Relaxed structures from a DFT study of these cases:
- WF6 adsorbed on a full inhibitor layer of (dimethylamino)trimethylsilane (bound by SiMe3(NMe2) + H* → SiC3H9* + C2H7N; 2.8 per nm²) on amorphous SiO2 with 4.1 OH per nm²
- the reaction WF6 → WF5* + F* at a full inhibitor layer of (dimethylamino)trimethylsilane (bound by SiMe3(NMe2) + H* → SiC3H9* + C2H7N; 2.8 per nm²) on amorphous SiO2 with 4.1 OH per nm²
- the reaction O-[C3H9Si]* + WF6 → O-WF5* + [C3H9Si]F at a full inhibitor layer of (dimethylamino)trimethylsilane (bound by SiMe3(NMe2) + H* → SiC3H9* + C2H7N; 2.8 per nm²) on amorphous SiO2 with 4.1 OH per nm²
- the reaction O-H* + WF6 → O-WF5* + HF at a full inhibitor layer of (dimethylamino)trimethylsilane (bound by SiMe3(NMe2) + H* → SiC3H9* + C2H7N; 2.8 per nm²) on amorphous SiO2 with 4.1 OH per nm²
- WF6 adsorbed on a full inhibitor layer of (dimethylamino)trimethylsilane (bound by SiMe3(NMe2) + H* → SiC3H9* + C2H7N; 2.8 per nm²), less one molecule per cell, on amorphous SiO2 with 4.1 OH per nm²
- the reaction WF6 → WF5* + F* at a full inhibitor layer of (dimethylamino)trimethylsilane (bound by SiMe3(NMe2) + H* → SiC3H9* + C2H7N; 2.8 per nm²), less one molecule per cell, on amorphous SiO2 with 4.1 OH per nm²
- the reaction O-H* + WF6 → O-WF5* + HF at a full inhibitor layer of (dimethylamino)trimethylsilane (bound by SiMe3(NMe2) + H* → SiC3H9* + C2H7N; 2.8 per nm²), less one molecule per cell, on amorphous SiO2 with 4.1 OH per nm²
- the reaction O-[C3H9Si]* + WF6 → O-WF5* + [C3H9Si]F at a full inhibitor layer of (dimethylamino)trimethylsilane (bound by SiMe3(NMe2) + H* → SiC3H9* + C2H7N; 2.8 per nm²), less one molecule per cell, on amorphous SiO2 with 4.1 OH per nm²

They can include metastable forms and reference structures, such as a clean host or a free molecule. Learned potentials proposed many of the starting structures, and made any amorphous part.

A slab (C12F6H44O60Si33W), relaxed in r2SCAN+rVV10 with the first 34 atoms held:
156
Lattice="12.0481 0 0 -0.1842 12.0409 0 0 0 30" pbc="T T F"
H 6.495 8.504 6
H 1.397 2.37 6.221
H 5.891 4.253 6.189
H 11.44 11.547 6.236
O 0.269 11.591 6.618
O 0.771 2.226 6.933
O 8.161 3.645 7.092
H 10.633 4.226 7.212
Si 6.606 3.958 7.436
Si 6.571 8.685 7.449
Si 0.771 0.764 7.654
O 7.192 10.182 7.744
H 2.94 4.14 7.884
Si 9.444 3.98 8.027
O 5.941 2.668 8.148
O 7.549 7.546 8.092
O 5.076 8.57 8.086
O 2.237 0.405 8.21
O 6.488 5.182 8.481
O 9.145 0.083 8.704
O 11.695 0.874 8.784
O 9.067 5.368 8.81
O 3.884 10.753 8.875
O 9.703 2.679 8.951
Si 7.654 6.183 8.968
Si 7.948 10.878 9.001
Si 3.326 0.06 9.346
Si 10.2 1.178 9.301
Si 4.285 9.267 9.312
O 8.806 9.659 9.647
O 2.968 8.441 9.835
O 6.863 11.426 10.101
O 5.329 9.28 10.562
O 2.308 11.819 10.685
Si 3.009 4.298 9.328
O 3.026 5.895 9.453
O 4.471 1.162 9.663
Si 5.357 2.517 9.658
O 4.373 3.742 9.99
O 1.796 3.605 10.153
O 7.296 6.454 10.515
Si 2.856 7.017 10.57
O 6.545 2.643 10.76
O 10.334 1.096 10.909
Si 9.209 9.489 11.215
O 1.413 6.769 11.27
O 10.681 10.042 11.515
O 11.747 3.251 11.578
O 4.143 7.029 11.575
Si 1.315 3.313 11.676
O 9.018 7.969 11.702
Si 7.108 11.48 11.718
O 9.048 3.179 11.766
Si 10.453 2.357 11.937
Si 7.685 7.079 11.941
Si 4.98 8.394 11.911
Si 7.6 2.467 11.974
Si 1.998 0.292 12.128
O 7.893 0.882 12.077
O 8.194 10.371 12.097
O 1.994 1.925 12.214
O 0.305 11.856 12.378
O 6.421 7.965 12.521
O 1.729 4.57 12.646
Si 1.183 6.11 12.744
Si 11.386 10.655 12.836
O 5.901 11.225 12.772
O 4.006 9.238 12.879
O 7.999 5.959 13.046
O 2.743 11.593 13.233
O 11.727 6.092 13.349
O 10.688 1.854 13.446
O 7.059 2.883 13.445
O 0.218 9.411 13.385
O 1.94 7.203 13.693
Si 3.359 10.269 13.945
O 10.333 11.314 13.904
Si 1.139 8.48 14.346
Si 5.912 11.336 14.415
Si 10.19 0.765 14.533
Si 8.325 6.19 14.631
H 4.875 4.681 14.725
O 9.722 7.015 14.744
H 6.677 7.678 14.708
O 6.064 0.858 14.802
O 8.639 1.153 14.833
Si 7.238 1.962 14.785
H 4.102 3.091 14.783
Si 11.249 6.524 14.866
O 2.291 9.478 14.874
H 1.909 0.863 14.967
O 4.51 10.746 14.951
O 7.104 10.54 15.133
O 7.104 7.039 15.291
C 4.397 3.953 15.387
O 8.607 4.844 15.438
O 0.107 7.797 15.385
H 1.393 2.424 15.597
H 7.925 4.214 15.732
H 3.484 4.41 15.777
O 10.939 0.901 15.942
C 1.665 1.404 15.882
O 11.479 5.316 15.888
H -0.038 10.273 16.01
O 6.976 2.907 16.076
H 9.769 9.763 16.165
H 2.577 1.448 16.479
H 8.907 8.316 16.661
Si 0.276 0.576 16.797
Si 5.54 3.473 16.773
Si 7.441 10.295 16.762
C 9.038 9.374 16.875
C 0.3 10.775 16.914
H 5.847 8.406 17.027
H 1.346 10.507 17.076
H 6.422 5.751 17.222
H 4.66 1.205 17.306
H 8.706 0.424 17.365
H 10.264 2.964 17.377
H 1.532 3.769 17.443
H 6.95 0.54 17.511
Si 11.492 5.127 17.539
C 6.024 9.36 17.527
H 5.103 9.946 17.491
H 1.864 5.483 17.692
H 11.756 10.376 17.74
C 7.621 11.922 17.657
C 6.016 4.931 17.817
C 4.827 2.136 17.853
H 9.227 4.301 17.862
H 9.455 9.473 17.88
C 10.215 3.858 18
C 1.199 4.661 17.975
H 11.633 7.575 17.987
F 2.243 8.099 18
H 9.996 6.97 18.237
H 3.866 2.469 18.257
H 5.134 5.31 18.342
C 11.053 6.734 18.374
C 0.118 1.189 18.547
H 6.753 4.651 18.574
H 6.249 9.148 18.576
H 5.482 1.922 18.701
H 0.225 2.264 18.663
H 7.688 11.713 18.729
H 11.205 0.892 18.975
H 10.309 3.556 19.046
H 1.323 4.486 19.047
H 0.903 0.707 19.138
F 3.132 10.198 19.245
H 11.234 6.659 19.451
F 4.175 7.831 19.718
W 2.487 8.556 19.764
F 0.789 9.256 19.856
F 1.814 6.926 20.292
F 2.762 9.017 21.524

A slab (C12F6H44O60Si33W), relaxed in r2SCAN+rVV10 with the first 34 atoms held:
156
Lattice="12.0481 0 0 -0.1842 12.0409 0 0 0 30" pbc="T T F"
H 6.495 8.504 6
H 1.397 2.37 6.221
H 5.891 4.253 6.189
H 11.44 11.547 6.236
O 0.269 11.591 6.618
O 0.771 2.226 6.933
O 8.161 3.645 7.092
H 10.633 4.226 7.212
Si 6.606 3.958 7.436
Si 6.571 8.685 7.449
Si 0.771 0.764 7.654
O 7.192 10.182 7.744
H 2.94 4.14 7.884
Si 9.444 3.98 8.027
O 5.941 2.668 8.148
O 7.549 7.546 8.092
O 5.076 8.57 8.086
O 2.237 0.405 8.21
O 6.488 5.182 8.481
O 9.145 0.083 8.704
O 11.695 0.874 8.784
O 9.067 5.368 8.81
O 3.884 10.753 8.875
O 9.703 2.679 8.951
Si 7.654 6.183 8.968
Si 7.948 10.878 9.001
Si 3.326 0.06 9.346
Si 10.2 1.178 9.301
Si 4.285 9.267 9.312
O 8.806 9.659 9.647
O 2.968 8.441 9.835
O 6.863 11.426 10.101
O 5.329 9.28 10.562
O 2.308 11.819 10.685
Si 3.008 4.299 9.328
O 3.025 5.895 9.453
O 4.472 1.162 9.662
Si 5.356 2.518 9.657
O 4.371 3.741 9.99
O 1.793 3.605 10.149
O 7.297 6.457 10.515
Si 2.854 7.018 10.57
O 6.546 2.645 10.757
O 10.332 1.098 10.91
Si 9.208 9.491 11.216
O 1.41 6.769 11.269
O 10.679 10.045 11.517
O 11.747 3.25 11.579
O 4.141 7.03 11.575
Si 1.314 3.313 11.673
O 9.017 7.971 11.704
Si 7.107 11.482 11.718
O 9.046 3.18 11.765
Si 10.451 2.358 11.938
Si 7.684 7.08 11.941
Si 4.979 8.394 11.911
Si 7.597 2.47 11.972
Si 1.998 0.293 12.128
O 7.89 0.885 12.076
O 8.193 10.373 12.097
O 1.997 1.926 12.209
O 0.303 11.863 12.375
O 6.419 7.963 12.523
O 1.73 4.57 12.642
Si 1.182 6.108 12.742
Si 11.385 10.661 12.836
O 5.898 11.226 12.769
O 4.004 9.242 12.874
O 7.999 5.957 13.042
O 2.738 11.595 13.238
O 10.683 1.859 13.448
O 7.05 2.887 13.441
O 11.728 6.085 13.353
O 0.223 9.419 13.382
O 1.938 7.204 13.689
Si 3.358 10.269 13.944
O 10.333 11.321 13.905
Si 1.138 8.482 14.342
Si 5.909 11.34 14.412
Si 10.181 0.77 14.535
Si 8.331 6.167 14.628
O 9.722 7.002 14.747
H 6.675 7.644 14.741
O 6.052 0.863 14.794
O 8.628 1.155 14.826
Si 7.227 1.966 14.781
H 4.121 3.163 14.75
H 4.881 4.759 14.767
H 1.782 1.03 14.865
Si 11.253 6.522 14.868
O 2.296 9.471 14.872
O 4.51 10.744 14.951
O 7.105 10.551 15.13
O 7.11 6.999 15.309
C 4.402 4.001 15.393
O 8.625 4.809 15.411
O 0.102 7.804 15.38
H 1.306 2.557 15.596
H 7.939 4.197 15.731
C 1.606 1.529 15.818
H 3.479 4.434 15.789
O 11.492 5.323 15.9
O 10.916 0.907 15.951
H 0.054 10.347 15.975
O 6.963 2.907 16.074
H 9.823 9.959 16.215
H 2.561 1.556 16.344
H 9.03 8.421 16.511
Si 0.284 0.643 16.776
Si 5.529 3.473 16.774
C 9.089 9.453 16.845
Si 7.457 10.31 16.757
C 0.383 10.851 16.882
H 5.894 8.385 17.009
H 1.438 10.617 17.032
H 4.626 1.2 17.244
H 6.468 5.713 17.286
H 8.649 0.469 17.371
H 10.22 3.005 17.387
H 6.891 0.526 17.512
H 1.515 3.801 17.516
C 6.069 9.331 17.523
H 5.142 9.908 17.512
Si 11.473 5.157 17.554
H 11.859 10.425 17.708
C 7.583 11.936 17.659
C 4.785 2.118 17.813
H 1.841 5.517 17.756
H 9.199 4.353 17.873
C 6.022 4.897 17.857
H 9.464 9.463 17.872
C 10.181 3.899 18.011
C 1.17 4.698 18.032
H 11.599 7.614 17.978
F 2.188 8.12 18.03
H 3.817 2.446 18.202
H 9.957 7.005 18.177
H 5.141 5.295 18.369
C 11.01 6.776 18.355
C 0.139 1.241 18.531
H 0.127 2.321 18.648
H 6.732 4.578 18.624
H 6.312 9.102 18.565
H 5.42 1.884 18.67
H 7.653 11.726 18.732
H 11.286 0.836 18.999
H 0.999 0.853 19.085
H 10.269 3.595 19.057
H 1.27 4.532 19.107
F 3.139 10.222 19.223
H 11.152 6.714 19.438
F 4.132 7.845 19.734
W 2.46 8.606 19.781
F 0.778 9.343 19.874
F 1.756 7.001 20.343
F 2.758 9.098 21.528

A slab (C12F6H44O60Si33W), relaxed in r2SCAN+rVV10 with the first 34 atoms held:
156
Lattice="12.0481 0 0 -0.1842 12.0409 0 0 0 30" pbc="T T F"
H 6.495 8.504 6
H 1.397 2.37 6.221
H 5.891 4.253 6.189
H 11.44 11.547 6.236
O 0.269 11.591 6.618
O 0.771 2.226 6.933
O 8.161 3.645 7.092
H 10.633 4.226 7.212
Si 6.606 3.958 7.436
Si 6.571 8.685 7.449
Si 0.771 0.764 7.654
O 7.192 10.182 7.744
H 2.94 4.14 7.884
Si 9.444 3.98 8.027
O 5.941 2.668 8.148
O 7.549 7.546 8.092
O 5.076 8.57 8.086
O 2.237 0.405 8.21
O 6.488 5.182 8.481
O 9.145 0.083 8.704
O 11.695 0.874 8.784
O 9.067 5.368 8.81
O 3.884 10.753 8.875
O 9.703 2.679 8.951
Si 7.654 6.183 8.968
Si 7.948 10.878 9.001
Si 3.326 0.06 9.346
Si 10.2 1.178 9.301
Si 4.285 9.267 9.312
O 8.806 9.659 9.647
O 2.968 8.441 9.835
O 6.863 11.426 10.101
O 5.329 9.28 10.562
O 2.308 11.819 10.685
Si 3.009 4.298 9.329
O 3.023 5.895 9.453
O 4.472 1.162 9.663
Si 5.358 2.518 9.659
O 4.372 3.742 9.993
O 1.793 3.602 10.149
O 7.294 6.459 10.514
Si 2.855 7.018 10.571
O 6.545 2.645 10.762
O 10.333 1.098 10.91
Si 9.21 9.49 11.215
O 1.412 6.768 11.272
O 10.682 10.043 11.513
O 11.747 3.252 11.578
O 4.144 7.028 11.574
Si 1.315 3.312 11.674
O 9.02 7.97 11.705
Si 7.108 11.481 11.719
O 9.047 3.18 11.77
Si 10.453 2.358 11.938
Si 7.685 7.079 11.941
Si 4.981 8.394 11.912
Si 7.598 2.468 11.977
Si 1.999 0.293 12.129
O 7.892 0.883 12.076
O 8.195 10.372 12.097
O 1.996 1.926 12.212
O 0.305 11.86 12.374
O 6.42 7.961 12.525
O 1.734 4.568 12.644
Si 1.186 6.107 12.746
Si 11.389 10.656 12.833
O 5.9 11.226 12.772
O 4.004 9.241 12.875
O 8.002 5.951 13.036
O 2.741 11.597 13.239
O 10.691 1.854 13.446
O 7.051 2.879 13.448
O 11.734 6.08 13.359
O 0.227 9.412 13.376
O 1.942 7.2 13.696
Si 3.359 10.27 13.946
O 10.337 11.312 13.904
Si 1.141 8.481 14.343
Si 5.913 11.334 14.416
Si 10.192 0.764 14.532
Si 8.342 6.144 14.622
O 9.723 6.993 14.746
O 6.062 0.856 14.807
O 8.639 1.145 14.826
Si 7.238 1.957 14.787
H 4.133 3.185 14.825
H 4.899 4.78 14.842
H 6.661 7.594 14.765
Si 11.257 6.521 14.874
O 2.295 9.475 14.874
H 1.924 0.942 14.985
O 4.511 10.742 14.953
O 7.108 10.537 15.129
O 7.111 6.948 15.321
O 8.657 4.776 15.381
O 0.102 7.807 15.38
C 4.429 4.017 15.47
H 1.371 2.486 15.628
H 7.975 4.173 15.728
O 10.939 0.904 15.941
C 1.658 1.467 15.904
H 3.517 4.448 15.89
O 11.503 5.327 15.91
H 0.02 10.304 15.998
O 6.993 2.894 16.086
H 9.808 9.859 16.163
H 2.563 1.52 16.512
H 8.986 8.36 16.565
Si 0.278 0.603 16.802
Si 5.582 3.47 16.822
C 9.081 9.408 16.841
Si 7.463 10.292 16.754
C 0.342 10.807 16.907
H 5.937 8.349 17.051
H 1.392 10.559 17.073
H 8.683 0.443 17.35
H 4.657 1.208 17.298
H 6.54 5.704 17.332
H 10.24 3.004 17.394
H 6.929 0.513 17.534
H 1.521 3.773 17.528
C 6.071 9.324 17.524
H 5.129 9.873 17.456
Si 11.493 5.154 17.564
H 11.803 10.389 17.727
C 7.619 11.916 17.657
H 1.865 5.489 17.752
C 4.845 2.119 17.87
H 9.216 4.354 17.872
C 6.11 4.881 17.907
H 9.485 9.463 17.855
C 10.197 3.899 18.017
C 1.188 4.679 18.036
H 11.64 7.605 17.99
F 2.214 8.103 18.021
H 9.998 7.01 18.231
H 3.893 2.461 18.286
H 5.244 5.275 18.448
C 11.053 6.771 18.38
C 0.09 1.199 18.554
H 6.84 4.552 18.649
H 6.285 9.151 18.583
H 5.497 1.868 18.71
H 0.154 2.276 18.679
H 7.715 11.702 18.726
H 11.183 0.863 18.969
H 10.279 3.596 19.064
H 1.287 4.523 19.113
H 0.885 0.741 19.152
F 3.173 10.217 19.183
H 11.226 6.704 19.458
F 4.171 7.842 19.71
W 2.5 8.607 19.766
F 0.818 9.346 19.863
F 1.801 7.009 20.356
F 2.818 9.118 21.505

A slab (C12H44O60Si33), relaxed in r2SCAN+rVV10 with the first 34 atoms held:
149
Lattice="12.0481 0 0 -0.1842 12.0409 0 0 0 27.5" pbc="T T F"
H 6.495 8.504 6
H 1.397 2.37 6.221
H 5.891 4.253 6.189
H 11.44 11.547 6.235
O 0.269 11.591 6.618
O 0.771 2.226 6.933
O 8.161 3.645 7.092
H 10.633 4.226 7.212
Si 6.606 3.958 7.436
Si 6.571 8.685 7.449
Si 0.771 0.764 7.654
O 7.192 10.182 7.743
H 2.94 4.14 7.884
Si 9.444 3.98 8.027
O 5.941 2.668 8.148
O 7.549 7.546 8.092
O 5.076 8.57 8.086
O 2.237 0.405 8.21
O 6.488 5.182 8.481
O 9.145 0.083 8.704
O 11.695 0.874 8.784
O 9.067 5.368 8.81
O 3.884 10.753 8.875
O 9.703 2.679 8.951
Si 7.654 6.183 8.968
Si 7.948 10.878 9
Si 3.326 0.06 9.347
Si 10.2 1.178 9.301
Si 4.285 9.267 9.312
O 8.806 9.659 9.647
O 2.968 8.441 9.835
O 6.863 11.426 10.101
O 5.329 9.28 10.562
O 2.308 11.819 10.685
Si 3.005 4.304 9.332
O 2.998 5.898 9.48
O 4.469 1.165 9.663
Si 5.356 2.52 9.659
O 4.373 3.749 9.986
O 1.794 3.604 10.155
O 7.305 6.455 10.519
Si 2.841 7.028 10.593
O 6.54 2.645 10.769
O 10.343 1.101 10.906
Si 9.219 9.486 11.206
O 1.409 6.785 11.326
O 10.705 10.026 11.454
O 11.751 3.27 11.587
O 4.135 7.041 11.591
O 9.054 3.184 11.75
Si 1.319 3.326 11.681
O 9.027 7.971 11.705
Si 7.121 11.48 11.716
Si 10.46 2.364 11.929
Si 7.696 7.078 11.946
Si 4.985 8.401 11.918
Si 7.61 2.467 11.969
Si 2.003 0.309 12.126
O 7.908 0.883 12.066
O 8.21 10.372 12.09
O 1.998 1.94 12.217
O 0.308 11.871 12.351
O 6.423 7.952 12.527
O 1.749 4.575 12.656
Si 1.206 6.111 12.803
Si 11.408 10.644 12.771
O 5.916 11.228 12.771
O 4.014 9.263 12.878
O 8.043 5.961 13.045
O 2.748 11.634 13.245
O 0.276 9.412 13.293
O 10.69 1.842 13.429
O 7.096 2.871 13.454
O 11.78 6.051 13.485
O 1.961 7.218 13.742
O 10.315 11.269 13.809
Si 3.371 10.305 13.938
Si 1.158 8.529 14.325
Si 5.928 11.336 14.415
Si 10.217 0.706 14.477
Si 8.399 6.129 14.63
H 4.283 3.422 14.742
O 6.098 0.858 14.806
O 8.676 1.102 14.829
Si 7.29 1.94 14.785
H 5.199 4.933 14.772
O 9.751 7.02 14.781
H 6.671 7.516 14.789
O 2.295 9.527 14.868
Si 11.291 6.591 14.965
O 4.517 10.77 14.953
O 7.101 10.509 15.126
O 7.149 6.889 15.342
C 4.641 4.227 15.391
O 8.767 4.759 15.364
O 0.1 7.931 15.384
H 8.103 4.137 15.711
O 11.045 0.75 15.829
H 3.765 4.75 15.783
H 1.908 1.916 16.135
O 7.077 2.884 16.085
O 11.56 5.53 16.139
H 9.863 10.32 16.307
H 9.277 8.665 16.395
H 0.613 3.061 16.485
H 1.55 11.156 16.45
Si 5.689 3.563 16.776
C 9.182 9.653 16.84
Si 7.449 10.287 16.754
C 1.148 2.191 16.873
Si -0.006 0.753 17.134
H 4.44 1.437 17.138
H 6.199 8.147 17.053
H 0.136 10.337 17.119
C 0.782 11.214 17.221
H 8.245 0.597 17.348
H 6.857 5.662 17.41
H 2.139 6.595 17.444
H 5.189 9.557 17.419
H 2.152 4.829 17.536
C 6.194 9.137 17.508
H 6.515 0.303 17.556
C 7.321 11.904 17.669
C 4.769 2.277 17.753
H 1.668 2.481 17.788
Si 11.899 5.725 17.762
C 6.305 4.88 17.93
H 11.564 8.194 17.906
H 9.511 9.596 17.88
C 1.705 5.732 17.956
H 3.88 2.745 18.183
H 1.286 11.14 18.189
H 10.06 4.203 18.309
H 10.097 7.311 18.344
H 5.459 5.355 18.435
C 11.187 7.311 18.42
H 10.2 1.615 18.592
H 5.371 1.894 18.579
H 11.601 3.391 18.584
H 6.409 9.015 18.574
C 10.964 0.84 18.653
C 11.078 4.337 18.683
H 6.95 4.446 18.699
H 7.476 11.719 18.736
H 10.274 11.92 18.776
H 1.99 5.793 19.01
H 11.44 7.4 19.481
H 11.556 1.019 19.554
H 11.016 4.575 19.748

A slab (C12F6H44O60Si33W), relaxed in r2SCAN+rVV10 with the first 34 atoms held:
156
Lattice="12.0481 0 0 -0.1842 12.0409 0 0 0 30" pbc="T T F"
H 6.495 8.504 6
H 1.397 2.37 6.221
H 5.891 4.253 6.189
H 11.44 11.547 6.235
O 0.269 11.591 6.618
O 0.771 2.226 6.933
O 8.161 3.645 7.092
H 10.633 4.226 7.212
Si 6.606 3.958 7.436
Si 6.571 8.685 7.449
Si 0.771 0.764 7.654
O 7.192 10.182 7.744
H 2.94 4.14 7.884
Si 9.444 3.98 8.027
O 5.941 2.668 8.148
O 7.549 7.546 8.092
O 5.076 8.57 8.086
O 2.237 0.405 8.21
O 6.488 5.182 8.481
O 9.145 0.083 8.704
O 11.695 0.874 8.784
O 9.067 5.368 8.81
O 3.884 10.753 8.875
O 9.703 2.679 8.951
Si 7.654 6.183 8.968
Si 7.948 10.878 9.001
Si 3.326 0.06 9.346
Si 10.2 1.178 9.301
Si 4.285 9.267 9.312
O 8.806 9.659 9.647
O 2.968 8.441 9.835
O 6.863 11.426 10.101
O 5.329 9.28 10.562
O 2.308 11.819 10.685
Si 3.011 4.32 9.329
O 3.016 5.912 9.482
Si 5.345 2.518 9.643
O 4.465 1.165 9.66
O 4.369 3.745 9.99
O 1.786 3.644 10.144
O 7.387 6.4 10.564
Si 2.835 7.036 10.601
O 6.572 2.629 10.689
O 10.366 1.109 10.911
Si 9.232 9.492 11.206
O 1.391 6.795 11.316
O 10.702 10.081 11.451
O 11.766 3.305 11.59
O 4.118 7.052 11.609
O 9.07 3.205 11.677
Si 1.338 3.368 11.677
O 9.049 7.981 11.736
Si 7.135 11.483 11.71
Si 10.472 2.4 11.891
Si 7.627 2.478 11.892
Si 4.977 8.413 11.923
Si 7.712 7.084 11.995
Si 2.016 0.343 12.121
O 7.92 0.894 12.051
O 8.223 10.376 12.089
O 2.016 1.976 12.184
O 0.303 11.955 12.366
O 6.428 7.973 12.474
O 1.76 4.619 12.654
Si 1.208 6.159 12.816
Si 11.374 10.743 12.77
O 5.941 11.188 12.756
O 4.006 9.29 12.868
O 2.772 11.678 13.234
O 7.067 2.969 13.311
O 8.043 6.108 13.262
O 0.235 9.525 13.324
O 10.652 1.968 13.45
H 4.399 2.819 13.598
O 11.821 6.056 13.571
O 1.946 7.321 13.702
O 10.235 11.403 13.749
Si 3.396 10.347 13.934
H 5.701 5.488 14.229
H 10.335 3.386 14.342
Si 1.147 8.625 14.317
Si 5.959 11.373 14.392
Si 10.11 0.802 14.482
H 3.032 3.378 14.543
C 3.97 2.824 14.603
O 6.104 0.9 14.655
Si 7.173 2.102 14.694
O 8.608 1.331 14.821
H 4.074 5.738 14.814
Si 8.317 6.608 14.797
H 7.457 8.756 14.778
H 3.746 1.796 14.882
F 9.969 4.081 14.866
O 2.293 9.612 14.862
O 4.562 10.785 14.939
O 9.866 6.911 15.039
C 5.086 5.473 15.134
Si 11.432 6.585 15.09
H 1.27 2.104 15.189
O 7.405 7.871 15.164
O 7.166 10.638 15.168
O 0.111 8.03 15.384
O 6.629 3.095 15.823
Si 5.065 3.732 15.803
H 5.43 6.253 15.81
O 10.896 0.789 15.851
O 7.937 5.55 16.029
H 0.456 3.386 16.1
C 1.014 2.451 16.195
O 11.948 5.662 16.294
H 1.365 11.326 16.386
H 2.842 6.134 16.526
H 9.436 9.125 16.451
H 1.953 2.658 16.708
H 9.887 10.815 16.702
Si 7.452 10.569 16.852
Si -0.001 1.124 16.993
H 2.379 7.776 16.966
C 9.214 10.022 17.027
H 6.127 8.478 17.121
H 8.186 0.93 17.328
C 2.379 6.739 17.307
C 0.827 11.634 17.284
H 6.443 0.65 17.434
C 4.411 3.547 17.534
C 7.424 0.21 17.628
H 3.462 4.073 17.648
C 6.186 9.444 17.619
H 5.197 9.908 17.583
H 0.208 10.794 17.608
H 4.239 2.488 17.749
Si 0.664 6.135 17.723
F 9.808 4.863 17.803
F 8.647 7.254 17.83
W 8.074 5.491 17.867
H 11.49 8.298 17.893
F 6.311 6.012 18.091
H 9.434 9.801 18.075
H 1.573 11.814 18.064
F 7.561 3.756 18.193
H 3.03 6.684 18.184
H 5.093 3.932 18.29
H 10.479 2.457 18.366
C 11.124 1.592 18.534
H 1.297 3.828 18.476
C 11.759 7.489 18.574
H 7.505 0.085 18.713
H 6.435 9.27 18.669
H 10.491 0.755 18.843
C 0.763 4.685 18.882
H 10.849 7.123 19.05
H 11.818 4.356 19.187
H 11.796 1.825 19.362
H 0.343 7.915 19.359
F 8.301 5.713 19.704
H 1.297 5.01 19.78

A slab (C12F5H43O60Si33W), relaxed in r2SCAN+rVV10 with the first 34 atoms held:
154
Lattice="12.0481 0 0 -0.1842 12.0409 0 0 0 30" pbc="T T F"
H 6.495 8.504 6
H 1.397 2.37 6.221
H 5.891 4.253 6.189
H 11.44 11.547 6.235
O 0.269 11.591 6.618
O 0.771 2.226 6.933
O 8.161 3.645 7.092
H 10.633 4.226 7.212
Si 6.606 3.958 7.436
Si 6.571 8.685 7.449
Si 0.771 0.764 7.654
O 7.192 10.182 7.744
H 2.94 4.14 7.884
Si 9.444 3.98 8.027
O 5.941 2.668 8.148
O 7.549 7.546 8.092
O 5.076 8.57 8.086
O 2.237 0.405 8.21
O 6.488 5.182 8.481
O 9.145 0.083 8.704
O 11.695 0.874 8.784
O 9.067 5.368 8.81
O 3.884 10.753 8.875
O 9.703 2.679 8.951
Si 7.654 6.183 8.968
Si 7.948 10.878 9.001
Si 3.326 0.06 9.346
Si 10.2 1.178 9.301
Si 4.285 9.267 9.312
O 8.806 9.659 9.647
O 2.968 8.441 9.835
O 6.863 11.426 10.101
O 5.329 9.28 10.562
O 2.308 11.819 10.685
Si 3.014 4.314 9.328
O 3.018 5.907 9.477
Si 5.349 2.516 9.644
O 4.466 1.164 9.66
O 4.374 3.745 9.992
O 1.792 3.631 10.14
O 7.378 6.402 10.562
Si 2.837 7.032 10.593
O 6.579 2.625 10.685
O 10.359 1.115 10.909
Si 9.227 9.492 11.209
O 1.392 6.791 11.307
O 10.693 10.079 11.469
O 11.764 3.306 11.576
O 4.119 7.048 11.604
O 9.069 3.201 11.696
Si 1.332 3.356 11.671
O 9.042 7.979 11.739
Si 7.128 11.481 11.71
Si 10.477 2.396 11.914
Si 7.628 2.475 11.893
Si 4.972 8.411 11.92
Si 7.704 7.085 11.99
Si 2.008 0.334 12.122
O 7.908 0.889 12.062
O 8.213 10.371 12.091
O 2.008 1.965 12.185
O 0.303 11.932 12.371
O 6.422 7.972 12.482
O 1.772 4.61 12.641
Si 1.214 6.144 12.799
Si 11.357 10.741 12.794
O 5.93 11.177 12.752
O 3.996 9.281 12.866
O 2.766 11.668 13.236
O 7.044 2.966 13.307
O 8.031 6.099 13.252
O 0.206 9.51 13.35
O 10.684 1.931 13.438
H 4.374 2.845 13.588
O 11.825 6.029 13.553
O 1.936 7.308 13.698
O 10.235 11.398 13.788
Si 3.387 10.337 13.933
H 5.696 5.486 14.223
Si 1.137 8.61 14.318
Si 5.951 11.357 14.388
Si 10.12 0.831 14.487
C 3.957 2.822 14.598
H 3.005 3.354 14.561
O 6.102 0.884 14.656
Si 7.161 2.092 14.685
O 8.609 1.362 14.822
H 4.071 5.742 14.806
Si 8.314 6.583 14.786
H 7.455 8.738 14.775
H 3.761 1.784 14.861
O 2.287 9.594 14.86
O 4.554 10.772 14.939
O 9.877 6.794 15.031
C 5.081 5.472 15.127
Si 11.456 6.548 15.075
O 7.444 7.86 15.184
O 7.154 10.615 15.162
H 1.385 1.896 15.288
O 0.111 7.992 15.392
O 6.612 3.085 15.817
Si 5.053 3.729 15.795
H 5.426 6.249 15.806
O 10.864 0.806 15.885
O 7.934 5.493 15.993
H 0.634 3.237 16.155
C 1.118 2.267 16.283
O 11.961 5.585 16.255
H 9.423 9.1 16.45
H 1.238 11.137 16.392
H 2.843 6.099 16.512
H 9.868 10.792 16.685
H 2.048 2.405 16.832
Si 7.44 10.548 16.846
Si -0.016 1.011 17.033
H 2.354 7.725 16.985
C 9.201 9.999 17.022
H 6.122 8.453 17.13
H 8.182 0.905 17.311
C 2.369 6.68 17.303
C 0.712 11.453 17.295
H 6.438 0.634 17.427
C 4.407 3.557 17.53
C 7.418 0.191 17.619
H 3.423 4.021 17.621
C 6.175 9.425 17.617
H 5.184 9.884 17.572
H 0.049 10.641 17.6
F 9.801 4.717 17.701
Si 0.66 6.049 17.702
H 4.306 2.497 17.779
W 8.099 5.429 17.834
F 8.724 7.174 17.778
H 11.422 8.18 17.891
F 6.363 6.016 18.092
H 9.426 9.787 18.071
H 1.465 11.576 18.079
F 7.52 3.724 18.195
H 3.016 6.617 18.182
H 5.055 4.013 18.276
H 10.521 2.376 18.446
H 1.316 3.746 18.46
C 11.142 1.49 18.592
C 11.738 7.383 18.565
H 7.504 0.07 18.704
H 6.42 9.264 18.671
H 10.488 0.668 18.897
C 0.759 4.594 18.852
H 11.813 4.248 19.136
H 10.857 6.996 19.077
H 0.337 7.834 19.324
H 11.831 1.69 19.416
F 8.408 5.647 19.658
H 1.265 4.929 19.763
